Relaxed point defects in HgCuBe2GaTe5 (C2221)

Each is one defect in a periodic cell, named by the atoms that it adds and removes. Nearby atoms may have rearranged, and its site needn't be the most stable one. Unless it was free, the lattice is the bulk crystal's, which may come from another functional.

One interstitial H atom (Be16Cu8Ga8HHg8Te40, charge +1), loosely relaxed in HSE06:
81
Lattice="0 11.8265 0 0 5.9132 -11.8223 -15.1482 2.9566 5.9112" pbc="T T T"
Te -0.024 7.361 -10.332
Te -2.687 10.363 -10.302
Te -0.016 13.268 -10.332
Te -2.668 16.271 -10.315
Be -1.36 8.859 -8.855
Be -1.347 14.772 -8.855
Cu -4.188 17.731 -8.878
Hg -7.59 8.883 -8.843
Cu -4.205 11.815 -8.847
Te -5.674 16.165 -7.517
Te -0.015 4.443 -7.373
Te -2.689 7.355 -7.399
Te -0.014 10.347 -7.372
Te -5.727 10.364 -7.396
Te -2.673 13.265 -7.401
Te -9.455 7.409 -7.309
Te -9.431 13.314 -7.314
Hg -7.278 6.134 -6.275
Be -1.363 5.904 -5.9
Cu -10.983 8.867 -5.854
Ga -4.221 8.865 -5.883
Be -13.849 11.788 -5.925
Hg -7.568 11.787 -5.874
Be -1.358 11.812 -5.898
Cu -11.04 14.733 -5.912
Ga -4.206 14.76 -5.877
Be -13.844 17.732 -5.895
Te -9.424 16.368 -4.463
Te -2.671 4.449 -4.387
Te -12.524 7.412 -4.437
Te -5.733 7.364 -4.358
Te -0.014 7.358 -4.418
Te -9.43 10.297 -4.434
Te -2.677 10.367 -4.384
Te -12.527 13.276 -4.427
Te -5.737 13.269 -4.39
Te -0.014 13.267 -4.413
H -10.489 14.942 -4.33
Be -1.35 2.939 -2.94
Cu -4.199 5.891 -2.941
Ga -11.021 5.952 -2.871
Be -13.83 8.871 -2.936
Hg -7.602 8.86 -2.899
Be -1.35 8.856 -2.941
Ga -10.924 11.801 -2.925
Cu -4.211 11.818 -2.942
Be -13.833 14.773 -2.935
Hg -7.56 14.776 -2.936
Te -0.016 4.438 -1.465
Te -5.73 4.459 -1.49
Te -2.689 7.357 -1.491
Te -5.735 10.367 -1.495
Te -0.011 10.354 -1.469
Te -2.689 13.268 -1.49
Te -9.439 7.392 -1.403
Te -12.494 10.315 -1.433
Te -9.431 13.357 -1.448
Te -12.513 16.211 -1.413
Ga -4.236 2.941 0.021
Be -13.843 5.906 0.026
Hg -7.582 5.861 0.038
Be -1.371 5.898 0.011
Cu -10.98 8.855 0.017
Ga -4.239 8.857 0.019
Be -13.826 11.812 0.017
Be -1.364 11.813 0.002
Hg -7.567 11.852 -0.003
Cu -10.968 14.769 0.027
Te -9.432 10.323 1.422
Te -9.45 4.389 1.485
Te -5.737 7.332 1.518
Te -12.493 7.398 1.472
Te -12.482 13.304 1.471
Te -5.743 13.273 1.535
Hg -7.647 8.807 2.907
Ga -10.945 5.91 2.989
Be -13.821 8.848 2.963
Ga -10.922 11.795 2.96
Be -13.808 14.762 2.964
Te -12.49 4.385 4.477
Te -12.506 10.324 4.468

One interstitial H atom (Be16Cu8Ga8HHg8Te40, atomic moments summing to 0.6 μB), relaxed in HSE06:
81
Lattice="0 11.8265 0 0 5.9132 -11.8223 -15.1482 2.9566 5.9112" pbc="T T T"
Te -0.05 7.313 -10.346
Te -2.689 10.358 -10.313
Te -0.001 13.26 -10.337
Te -2.681 16.252 -10.324
Be -1.354 8.851 -8.87
Cu -4.214 11.824 -8.871
Be -1.342 14.762 -8.866
Cu -4.187 17.747 -8.901
Hg -7.586 8.826 -8.82
Hg -7.625 14.814 -8.807
Te -0.007 4.432 -7.382
Te -2.682 7.366 -7.41
Te -0.012 10.341 -7.377
Te -5.737 10.375 -7.414
Te -2.675 13.265 -7.414
Te -5.698 16.296 -7.443
Te -9.421 7.379 -7.328
Te -9.479 13.367 -7.286
Be -13.898 11.721 -5.953
Be -1.36 5.9 -5.908
Hg -7.373 6.042 -5.87
Cu -10.965 8.841 -5.912
Ga -4.192 8.915 -5.906
Hg -7.59 11.829 -5.91
Be -1.342 11.826 -5.909
Ga -4.23 14.778 -5.921
Be -13.813 17.714 -5.908
Cu -11.013 14.755 -5.681
Te -12.492 7.398 -4.453
Te -9.429 10.288 -4.466
Te -12.617 13.179 -4.459
Te -9.326 16.365 -4.541
Te -2.68 4.443 -4.405
Te -0.006 7.35 -4.418
Te -2.644 10.392 -4.392
Te -5.733 13.274 -4.41
Te -5.624 7.46 -4.318
H -10.849 14.966 -4.055
Be -1.35 2.938 -2.967
Ga -10.911 5.915 -2.952
Be -13.817 8.845 -2.955
Ga -10.945 11.783 -2.964
Cu -4.213 11.818 -2.958
Be -13.82 14.746 -2.95
Hg -7.586 14.818 -3.009
Cu -4.175 5.89 -2.921
Hg -7.593 8.882 -2.914
Be -1.34 8.857 -2.944
Te -0.023 4.426 -1.481
Te -5.748 4.467 -1.504
Te -2.676 7.363 -1.476
Te -5.744 10.4 -1.483
Te -2.686 13.27 -1.506
Te -9.461 13.374 -1.513
Te -12.466 16.212 -1.468
Te -9.414 7.4 -1.423
Te -12.489 10.29 -1.443
Ga -4.248 2.95 -0.004
Be -13.803 5.893 -0.007
Be -1.361 5.896 0.01
Cu -10.958 8.845 0.011
Ga -4.268 8.855 0.016
Be -13.817 11.8 0.007
Be -1.385 11.782 -0.013
Hg -7.631 11.884 -0.039
Cu -10.959 14.776 0.026
Hg -7.579 5.884 0.052
Te -9.423 10.314 1.433
Te -9.429 4.39 1.49
Te -12.479 7.39 1.464
Te -5.77 7.373 1.547
Te -12.475 13.289 1.46
Te -5.751 13.268 1.499
Te -15.139 16.232 1.474
Be -13.798 14.754 2.942
Ga -10.927 5.91 2.991
Be -13.799 8.844 2.973
Ga -10.912 11.794 2.977
Te -15.145 13.302 4.435
Te -12.493 4.371 4.456
Te -12.464 10.282 4.499

One interstitial H atom (Be16Cu8Ga8HHg8Te40, charge -1), relaxed in HSE06:
81
Lattice="0 11.8265 0 0 5.9132 -11.8223 -15.1482 2.9566 5.9112" pbc="T T T"
Te -0.004 7.21 -10.365
H -0.003 10.163 -10.352
Te -2.778 10.47 -10.439
Te -0.005 13.276 -10.361
Te -2.679 16.267 -10.338
Be -0.84 9.351 -9.514
Hg -7.567 8.87 -8.86
Cu -4.256 11.83 -8.855
Be -1.338 14.767 -8.891
Hg -7.594 14.754 -8.833
Cu -4.15 17.728 -8.82
Te -0.023 4.425 -7.382
Te -2.628 7.339 -7.382
Te -9.434 7.409 -7.371
Te -5.715 10.339 -7.387
Te -9.445 13.273 -7.392
Te -2.684 13.268 -7.44
Te -5.731 16.273 -7.428
Cu -11.023 8.863 -5.989
Cu -10.924 14.775 -5.96
Hg -7.571 5.923 -5.928
Be -1.407 5.884 -5.901
Ga -4.2 8.76 -5.924
Hg -7.598 11.784 -5.92
Be -1.354 11.818 -5.948
Ga -4.231 14.766 -5.919
Be -13.824 17.721 -5.927
Be -14.327 12.312 -5.291
Te -12.477 7.388 -4.473
Te -9.46 10.265 -4.495
Te -9.42 16.221 -4.482
Te -2.678 4.41 -4.384
Te -0.004 7.342 -4.447
Te -5.767 7.357 -4.379
Te -2.678 10.359 -4.449
Te -5.738 13.246 -4.429
Te -12.38 13.416 -4.363
Be -1.328 2.92 -2.952
Ga -10.899 5.921 -2.966
Cu -4.217 5.89 -2.979
Hg -7.587 8.891 -2.955
Be -1.341 8.872 -3.01
Cu -4.199 11.804 -2.985
Hg -7.588 14.751 -2.985
Be -13.795 8.811 -2.936
Ga -10.898 11.789 -2.948
Be -13.728 14.856 -2.897
Te -2.724 7.421 -1.571
Te -5.744 4.44 -1.536
Te -0.047 4.468 -1.473
Te -12.485 10.298 -1.471
Te -5.751 10.407 -1.51
Te -2.678 13.254 -1.518
Te -15.116 13.352 -1.515
Te -9.419 7.43 -1.447
Te -9.405 13.306 -1.447
Te -12.438 16.291 -1.415
Be -1.431 5.984 -0.094
Be -1.361 11.766 -0.064
Ga -4.255 2.925 -0.034
Be -13.823 5.924 0.01
Hg -7.574 5.894 -0.023
Cu -10.98 8.844 0.001
Ga -4.258 8.881 -0.021
Be -13.837 11.794 -0.047
Cu -10.951 14.751 -0.015
Hg -7.572 11.835 0.06
Te -9.392 4.367 1.404
Te -9.429 10.282 1.444
Te -12.483 13.265 1.395
Te -12.484 7.392 1.47
Te -5.752 7.358 1.479
Te -5.697 13.25 1.533
Te -15.144 16.217 1.458
Ga -10.95 5.799 2.935
Ga -10.926 11.808 2.934
Be -13.751 14.749 2.906
Be -13.81 8.851 2.963
Te -12.532 4.387 4.383
Te -12.479 10.312 4.447
Te -15.138 13.286 4.382
